Relaxed structures from a DFT study of SiHCl3 adsorbed on Si-terminated IrSi(011) (axes b < a < c)

They can include metastable forms and reference structures, such as a clean host or a free molecule. Learned potentials proposed many of the starting structures, and made any amorphous part.

A slab (Cl3HIr48Si49), relaxed in rev-vdW-DF2 with the first 48 atoms held:
101
Lattice="13.176 0 0 -5.5698 11.9409 0 0 0 25" pbc="T T F"
Si 6.923 2.416 6
Si -0.296 2.818 6
Si 2.237 5.401 6
Si 8.194 5.803 6
Si -2.449 8.386 6
Si 3.507 8.788 6
Si 6.04 11.371 6
Si -1.179 11.774 6
Ir 0.398 0.6 6.788
Ir 4.62 2.107 6.788
Ir 8.888 3.585 6.788
Ir -0.066 5.092 6.788
Ir 4.201 6.571 6.788
Ir 8.423 8.078 6.788
Ir -0.485 9.556 6.788
Ir 3.737 11.063 6.788
Ir 6.696 0.194 7.05
Ir 10.963 1.672 7.05
Ir 2.009 3.179 7.05
Ir 6.277 4.657 7.05
Ir -2.677 6.164 7.05
Ir 1.59 7.643 7.05
Ir 5.812 9.15 7.05
Ir -3.096 10.628 7.05
Si 2.703 0.961 7.837
Si 8.66 1.364 7.837
Si 11.193 3.947 7.837
Si 3.973 4.349 7.837
Si 6.506 6.932 7.837
Si -0.713 7.334 7.837
Si 1.82 9.917 7.837
Si 7.777 10.319 7.837
Si 12.434 0.724 8.916
Si 5.215 1.126 8.916
Si 7.747 3.709 8.916
Si 0.528 4.111 8.916
Si 3.061 6.694 8.916
Si 9.018 7.096 8.916
Si -1.625 9.68 8.916
Si 4.331 10.082 8.916
Ir 10.131 0.415 9.704
Ir 1.222 1.894 9.704
Ir 5.444 3.401 9.704
Ir 9.712 4.879 9.704
Ir 0.758 6.386 9.704
Ir 5.025 7.864 9.704
Ir -3.929 9.371 9.704
Ir 0.339 10.849 9.704
Ir 7.526 1.504 9.912
Ir -1.376 2.978 9.913
Ir 2.837 4.485 9.906
Ir 7.11 5.963 9.916
Ir -1.847 7.476 9.911
Ir 2.429 8.95 9.907
Ir 6.643 10.462 9.912
Ir -2.259 11.933 9.912
Si 3.519 2.272 10.744
Si -1.169 5.259 10.747
Si 7.319 8.244 10.746
Si 0.134 8.627 10.744
Si 9.506 2.654 10.751
Si 4.807 5.64 10.77
Si 2.633 11.229 10.751
Si -4.552 11.61 10.75
Si 0.127 2.166 11.882
Si 6.162 2.522 11.879
Si 8.613 5.149 11.883
Si 1.483 5.506 11.873
Si 3.931 8.134 11.883
Si -3.214 8.495 11.881
Si -0.753 11.121 11.883
Si 5.274 11.48 11.883
Ir 6.869 0.31 12.601
Ir 10.999 1.878 12.601
Ir 2.185 3.295 12.588
Ir 6.308 4.862 12.614
Ir -2.504 6.278 12.594
Ir 1.621 7.852 12.581
Ir 5.987 9.267 12.595
Ir -3.06 10.833 12.601
Ir 4.217 1.365 12.81
Ir 8.394 2.908 12.819
Ir -0.46 4.357 12.812
Ir 8.028 7.342 12.812
Ir -0.982 8.88 12.813
Ir 3.337 10.324 12.817
Ir 7.51 11.866 12.818
Ir 3.708 5.901 12.878
Si 9.12 0.669 13.42
Si 1.884 1.084 13.424
Si 4.445 3.637 13.415
Si 10.376 4.069 13.42
Si -0.255 6.643 13.406
Si 5.71 7.061 13.422
Si 8.238 9.627 13.416
Si 1 10.038 13.422
H 2.831 5.934 14.716
Si 2.81 6.157 16.21
Cl 3.72 7.935 16.645
Cl 0.857 6.201 16.835
Cl 3.803 4.619 17.125

A slab (Cl3HIr48Si49), relaxed in rev-vdW-DF2 with the first 48 atoms held:
101
Lattice="13.176 0 0 -5.5698 11.9409 0 0 0 25" pbc="T T F"
Si 6.923 2.416 6
Si -0.296 2.818 6
Si 2.237 5.401 6
Si 8.194 5.803 6
Si -2.449 8.386 6
Si 3.507 8.788 6
Si 6.04 11.371 6
Si -1.179 11.774 6
Ir 0.398 0.6 6.788
Ir 4.62 2.107 6.788
Ir 8.888 3.585 6.788
Ir -0.066 5.092 6.788
Ir 4.201 6.571 6.788
Ir 8.423 8.078 6.788
Ir -0.485 9.556 6.788
Ir 3.737 11.063 6.788
Ir 6.696 0.194 7.05
Ir 10.963 1.672 7.05
Ir 2.009 3.179 7.05
Ir 6.277 4.657 7.05
Ir -2.677 6.164 7.05
Ir 1.59 7.643 7.05
Ir 5.812 9.15 7.05
Ir -3.096 10.628 7.05
Si 2.703 0.961 7.837
Si 8.66 1.364 7.837
Si 11.193 3.947 7.837
Si 3.973 4.349 7.837
Si 6.506 6.932 7.837
Si -0.713 7.334 7.837
Si 1.82 9.917 7.837
Si 7.777 10.319 7.837
Si 12.434 0.724 8.916
Si 5.215 1.126 8.916
Si 7.747 3.709 8.916
Si 0.528 4.111 8.916
Si 3.061 6.694 8.916
Si 9.018 7.096 8.916
Si -1.625 9.68 8.916
Si 4.331 10.082 8.916
Ir 10.131 0.415 9.704
Ir 1.222 1.894 9.704
Ir 5.444 3.401 9.704
Ir 9.712 4.879 9.704
Ir 0.758 6.386 9.704
Ir 5.025 7.864 9.704
Ir -3.929 9.371 9.704
Ir 0.339 10.849 9.704
Ir 7.524 1.505 9.912
Ir -1.379 2.974 9.906
Ir 2.84 4.492 9.907
Ir 7.113 5.964 9.912
Ir -1.846 7.472 9.916
Ir 2.429 8.95 9.912
Ir 6.642 10.46 9.913
Ir -2.259 11.934 9.911
Si 3.518 2.276 10.744
Si 9.503 2.657 10.744
Si 0.133 8.626 10.747
Si -4.554 11.612 10.748
Si -1.165 5.248 10.771
Si 4.819 5.64 10.752
Si 7.318 8.245 10.752
Si 2.631 11.231 10.751
Si 0.12 2.181 11.873
Si 6.153 2.527 11.883
Si 8.613 5.16 11.879
Si 1.466 5.51 11.883
Si 3.931 8.142 11.883
Si -3.218 8.491 11.883
Si -0.756 11.129 11.882
Si 5.271 11.481 11.882
Ir 6.867 0.316 12.602
Ir 10.995 1.883 12.588
Ir 2.187 3.297 12.581
Ir 6.309 4.865 12.602
Ir -2.504 6.282 12.615
Ir 1.624 7.852 12.596
Ir 5.984 9.271 12.602
Ir -3.065 10.835 12.595
Ir 4.219 1.373 12.814
Ir 8.387 2.908 12.811
Ir 3.702 5.898 12.817
Ir 8.02 7.345 12.819
Ir -0.984 8.888 12.813
Ir 3.336 10.332 12.818
Ir 7.506 11.875 12.813
Ir -0.463 4.364 12.879
Si 9.119 0.675 13.424
Si 1.885 1.086 13.406
Si 4.431 3.658 13.422
Si 10.349 4.075 13.415
Si -0.258 6.669 13.422
Si 5.683 7.057 13.421
Si 8.234 9.633 13.42
Si 0.999 10.044 13.416
H -0.069 3.584 14.721
Si 0.173 3.654 16.21
Cl 1.433 5.209 16.624
Cl 1.021 1.887 16.818
Cl -1.619 3.932 17.159

A slab (Cl3HIr48Si49), relaxed in rev-vdW-DF2 with the first 48 atoms held:
101
Lattice="13.176 0 0 -5.5698 11.9409 0 0 0 25" pbc="T T F"
Si 6.923 2.416 6
Si -0.296 2.818 6
Si 2.237 5.401 6
Si 8.194 5.803 6
Si -2.449 8.386 6
Si 3.507 8.788 6
Si 6.04 11.371 6
Si -1.179 11.774 6
Ir 0.398 0.6 6.788
Ir 4.62 2.107 6.788
Ir 8.888 3.585 6.788
Ir -0.066 5.092 6.788
Ir 4.201 6.571 6.788
Ir 8.423 8.078 6.788
Ir -0.485 9.556 6.788
Ir 3.737 11.063 6.788
Ir 6.696 0.194 7.05
Ir 10.963 1.672 7.05
Ir 2.009 3.179 7.05
Ir 6.277 4.657 7.05
Ir -2.677 6.164 7.05
Ir 1.59 7.643 7.05
Ir 5.812 9.15 7.05
Ir -3.096 10.628 7.05
Si 2.703 0.961 7.837
Si 8.66 1.364 7.837
Si 11.193 3.947 7.837
Si 3.973 4.349 7.837
Si 6.506 6.932 7.837
Si -0.713 7.334 7.837
Si 1.82 9.917 7.837
Si 7.777 10.319 7.837
Si 12.434 0.724 8.916
Si 5.215 1.126 8.916
Si 7.747 3.709 8.916
Si 0.528 4.111 8.916
Si 3.061 6.694 8.916
Si 9.018 7.096 8.916
Si -1.625 9.68 8.916
Si 4.331 10.082 8.916
Ir 10.131 0.415 9.704
Ir 1.222 1.894 9.704
Ir 5.444 3.401 9.704
Ir 9.712 4.879 9.704
Ir 0.758 6.386 9.704
Ir 5.025 7.864 9.704
Ir -3.929 9.371 9.704
Ir 0.339 10.849 9.704
Ir 7.526 1.505 9.911
Ir -1.374 2.98 9.907
Ir 2.84 4.492 9.912
Ir 7.114 5.962 9.912
Ir -1.846 7.475 9.913
Ir 2.427 8.948 9.913
Ir 6.64 10.456 9.907
Ir -2.263 11.934 9.916
Si 3.517 2.274 10.747
Si 9.506 2.658 10.743
Si 7.322 8.244 10.745
Si 2.634 11.229 10.748
Si -1.17 5.259 10.752
Si 4.821 5.64 10.751
Si 0.134 8.625 10.752
Si -4.565 11.61 10.771
Si 0.13 2.166 11.883
Si 6.16 2.527 11.882
Si 8.621 5.153 11.883
Si 1.473 5.513 11.883
Si 3.932 8.138 11.882
Si -3.21 8.495 11.88
Si -0.759 11.122 11.883
Si 5.288 11.478 11.875
Ir 6.87 0.31 12.595
Ir 10.995 1.884 12.578
Ir 2.185 3.299 12.596
Ir 6.315 4.864 12.602
Ir -2.503 6.282 12.602
Ir 1.628 7.85 12.603
Ir 5.99 9.268 12.591
Ir -3.063 10.835 12.616
Ir 4.226 1.374 12.813
Ir 8.391 2.911 12.814
Ir -0.465 4.356 12.817
Ir 3.709 5.898 12.819
Ir 8.022 7.338 12.811
Ir -0.978 8.881 12.819
Ir 3.344 10.33 12.813
Ir 7.513 11.874 12.879
Si 9.12 0.675 13.403
Si 1.908 1.094 13.422
Si 4.436 3.659 13.416
Si 10.373 4.069 13.42
Si -0.252 6.641 13.42
Si 5.688 7.057 13.424
Si 8.249 9.611 13.416
Si 1.004 10.042 13.42
H 6.687 11.889 14.774
Si 12.102 0.346 16.222
Cl -0.321 2.225 16.506
Cl 10.107 0.32 16.71
Cl 7.547 10.944 17.386

A slab (Cl3HIr48Si49), relaxed in rev-vdW-DF2 with the first 48 atoms held:
101
Lattice="13.176 0 0 -5.5698 11.9409 0 0 0 25" pbc="T T F"
Si 6.923 2.416 6
Si -0.296 2.818 6
Si 2.237 5.401 6
Si 8.194 5.803 6
Si -2.449 8.386 6
Si 3.507 8.788 6
Si 6.04 11.371 6
Si -1.179 11.774 6
Ir 0.398 0.6 6.788
Ir 4.62 2.107 6.788
Ir 8.888 3.585 6.788
Ir -0.066 5.092 6.788
Ir 4.201 6.571 6.788
Ir 8.423 8.078 6.788
Ir -0.485 9.556 6.788
Ir 3.737 11.063 6.788
Ir 6.696 0.194 7.05
Ir 10.963 1.672 7.05
Ir 2.009 3.179 7.05
Ir 6.277 4.657 7.05
Ir -2.677 6.164 7.05
Ir 1.59 7.643 7.05
Ir 5.812 9.15 7.05
Ir -3.096 10.628 7.05
Si 2.703 0.961 7.837
Si 8.66 1.364 7.837
Si 11.193 3.947 7.837
Si 3.973 4.349 7.837
Si 6.506 6.932 7.837
Si -0.713 7.334 7.837
Si 1.82 9.917 7.837
Si 7.777 10.319 7.837
Si 12.434 0.724 8.916
Si 5.215 1.126 8.916
Si 7.747 3.709 8.916
Si 0.528 4.111 8.916
Si 3.061 6.694 8.916
Si 9.018 7.096 8.916
Si -1.625 9.68 8.916
Si 4.331 10.082 8.916
Ir 10.131 0.415 9.704
Ir 1.222 1.894 9.704
Ir 5.444 3.401 9.704
Ir 9.712 4.879 9.704
Ir 0.758 6.386 9.704
Ir 5.025 7.864 9.704
Ir -3.929 9.371 9.704
Ir 0.339 10.849 9.704
Ir 7.525 1.505 9.912
Ir -1.376 2.977 9.912
Ir 2.84 4.491 9.912
Ir 7.114 5.964 9.912
Ir -1.847 7.476 9.912
Ir 2.428 8.95 9.91
Ir 6.642 10.461 9.912
Ir -2.259 11.934 9.912
Si 3.516 2.273 10.746
Si 9.506 2.655 10.748
Si 4.821 5.64 10.749
Si 7.317 8.245 10.749
Si 0.134 8.626 10.746
Si -4.553 11.611 10.749
Si -1.17 5.257 10.75
Si 2.631 11.23 10.751
Si 0.123 2.165 11.882
Si 6.155 2.519 11.883
Si 8.61 5.149 11.882
Si 1.469 5.506 11.882
Si 3.927 8.137 11.883
Si -3.223 8.489 11.882
Si -0.757 11.123 11.883
Si 5.27 11.476 11.884
Ir 6.863 0.308 12.602
Ir 10.995 1.876 12.596
Ir 2.178 3.292 12.591
Ir 6.307 4.859 12.597
Ir -2.512 6.275 12.595
Ir 1.621 7.846 12.593
Ir 5.98 9.264 12.6
Ir -3.065 10.828 12.595
Ir 4.215 1.369 12.814
Ir 8.388 2.905 12.814
Ir -0.469 4.357 12.82
Ir 3.701 5.891 12.817
Ir 8.016 7.339 12.814
Ir -0.988 8.878 12.809
Ir 3.332 10.325 12.815
Ir 7.505 11.863 12.815
Si 9.117 0.668 13.42
Si 1.879 1.079 13.416
Si 4.432 3.651 13.414
Si 10.363 4.068 13.419
Si -0.268 6.648 13.406
Si 5.681 7.051 13.421
Si 8.231 9.623 13.419
Si 0.995 10.033 13.42
H 2.092 5.069 15.372
Cl -0.011 3.234 16.227
Si 1.141 4.906 16.492
Cl -0.101 6.553 16.569
Cl 2.148 4.761 18.263

A slab (Cl3HIr48Si49), relaxed in rev-vdW-DF2 with the first 48 atoms held:
101
Lattice="13.176 0 0 -5.5698 11.9409 0 0 0 25" pbc="T T F"
Si 6.923 2.416 6
Si -0.296 2.818 6
Si 2.237 5.401 6
Si 8.194 5.803 6
Si -2.449 8.386 6
Si 3.507 8.788 6
Si 6.04 11.371 6
Si -1.179 11.774 6
Ir 0.398 0.6 6.788
Ir 4.62 2.107 6.788
Ir 8.888 3.585 6.788
Ir -0.066 5.092 6.788
Ir 4.201 6.571 6.788
Ir 8.423 8.078 6.788
Ir -0.485 9.556 6.788
Ir 3.737 11.063 6.788
Ir 6.696 0.194 7.05
Ir 10.963 1.672 7.05
Ir 2.009 3.179 7.05
Ir 6.277 4.657 7.05
Ir -2.677 6.164 7.05
Ir 1.59 7.643 7.05
Ir 5.812 9.15 7.05
Ir -3.096 10.628 7.05
Si 2.703 0.961 7.837
Si 8.66 1.364 7.837
Si 11.193 3.947 7.837
Si 3.973 4.349 7.837
Si 6.506 6.932 7.837
Si -0.713 7.334 7.837
Si 1.82 9.917 7.837
Si 7.777 10.319 7.837
Si 12.434 0.724 8.916
Si 5.215 1.126 8.916
Si 7.747 3.709 8.916
Si 0.528 4.111 8.916
Si 3.061 6.694 8.916
Si 9.018 7.096 8.916
Si -1.625 9.68 8.916
Si 4.331 10.082 8.916
Ir 10.131 0.415 9.704
Ir 1.222 1.894 9.704
Ir 5.444 3.401 9.704
Ir 9.712 4.879 9.704
Ir 0.758 6.386 9.704
Ir 5.025 7.864 9.704
Ir -3.929 9.371 9.704
Ir 0.339 10.849 9.704
Ir 7.526 1.505 9.913
Ir -1.376 2.978 9.912
Ir 2.837 4.485 9.907
Ir 7.11 5.963 9.916
Ir -1.848 7.475 9.911
Ir 2.429 8.951 9.906
Ir 6.643 10.462 9.912
Ir -2.259 11.933 9.912
Si 3.519 2.273 10.745
Si -1.17 5.258 10.747
Si 7.319 8.244 10.747
Si 0.133 8.628 10.742
Si 9.507 2.654 10.751
Si 4.808 5.639 10.771
Si 2.633 11.23 10.751
Si -4.552 11.61 10.75
Si 0.128 2.167 11.882
Si 6.161 2.523 11.88
Si 8.613 5.15 11.883
Si 1.484 5.506 11.875
Si 3.932 8.135 11.883
Si -3.215 8.495 11.881
Si -0.754 11.122 11.883
Si 5.274 11.481 11.883
Ir 6.868 0.31 12.601
Ir 11 1.878 12.602
Ir 2.185 3.296 12.591
Ir 6.309 4.863 12.615
Ir -2.505 6.278 12.594
Ir 1.621 7.853 12.575
Ir 5.986 9.268 12.596
Ir -3.06 10.833 12.6
Ir 4.217 1.366 12.811
Ir 8.393 2.909 12.818
Ir -0.461 4.358 12.812
Ir 8.027 7.342 12.813
Ir -0.983 8.88 12.812
Ir 3.337 10.325 12.815
Ir 7.51 11.867 12.818
Ir 3.708 5.902 12.877
Si 9.12 0.669 13.42
Si 1.884 1.084 13.423
Si 4.444 3.639 13.416
Si 10.375 4.07 13.42
Si -0.255 6.645 13.4
Si 5.708 7.062 13.423
Si 8.237 9.627 13.416
Si 0.999 10.037 13.42
H 2.884 5.91 14.803
Si 2.672 6.336 16.235
Cl 3.412 8.221 16.512
Cl 0.659 6.316 16.654
Cl 3.64 5.019 17.465
